Relaxed structures from a DFT study of the gas-phase protolysis MoH2Cp2 + HI → MoH2CpI + CpH

They can include metastable forms and fragments. Learned potentials proposed many of the starting structures.

A free molecule (5 C, 7 H, 1 I and 1 Mo atoms, singlet), relaxed in ωB97X-D3(BJ):
14
pbc="F F F"
Mo 1.058 0.277 0.365
C -1.252 0.474 0.375
H -1.824 1.065 1.087
C -0.665 0.961 -0.831
H -0.737 1.983 -1.202
C 0.004 -0.138 -1.475
H 0.506 -0.113 -2.442
C -0.149 -1.285 -0.62
H 0.243 -2.285 -0.801
C -0.938 -0.896 0.504
H -1.226 -1.54 1.332
H 0.97 -0.779 1.636
H 0.471 1.402 1.427
I 3.541 0.874 0.644

A free molecule (5 C, 7 H, 1 I and 1 Mo atoms, triplet), relaxed in ωB97X-D3(BJ):
14
pbc="F F F"
Mo 1.08 0.045 -0.52
C -0.768 1.197 0.159
H -0.777 2.285 0.076
C -1.24 0.278 -0.829
H -1.666 0.536 -1.798
C -1.01 -1.029 -0.332
H -1.223 -1.961 -0.855
C -0.432 -0.922 0.97
H -0.168 -1.754 1.62
C -0.298 0.458 1.282
H 0.105 0.874 2.204
H 1.876 -1.157 0.321
H 2.28 0.646 0.502
I 2.24 0.504 -2.801

The reactants' complex (10 C, 13 H, 1 I and 1 Mo atoms, singlet), relaxed in ωB97X-D3(BJ):
25
pbc="F F F"
Mo -0.052 0.03 0.315
C 0.87 -1.926 0.989
H 1.691 -1.994 1.701
C 0.973 -1.802 -0.436
H 1.901 -1.756 -1.003
C -0.345 -1.799 -0.996
H -0.61 -1.755 -2.05
C -1.257 -1.931 0.091
H -2.342 -1.957 0.006
C -0.516 -2.011 1.301
H -0.94 -2.115 2.297
C 1.649 1.144 -0.6
H 2.451 0.64 -1.137
C 1.644 1.45 0.801
H 2.429 1.23 1.521
C 0.44 2.162 1.067
H 0.127 2.544 2.036
C -0.291 2.283 -0.145
H -1.259 2.768 -0.259
C 0.446 1.654 -1.189
H 0.163 1.618 -2.239
H -1.688 0.4 0.221
H -0.615 0.246 1.869
I -2.901 0.509 -2.762
H -1.966 0.371 -1.399
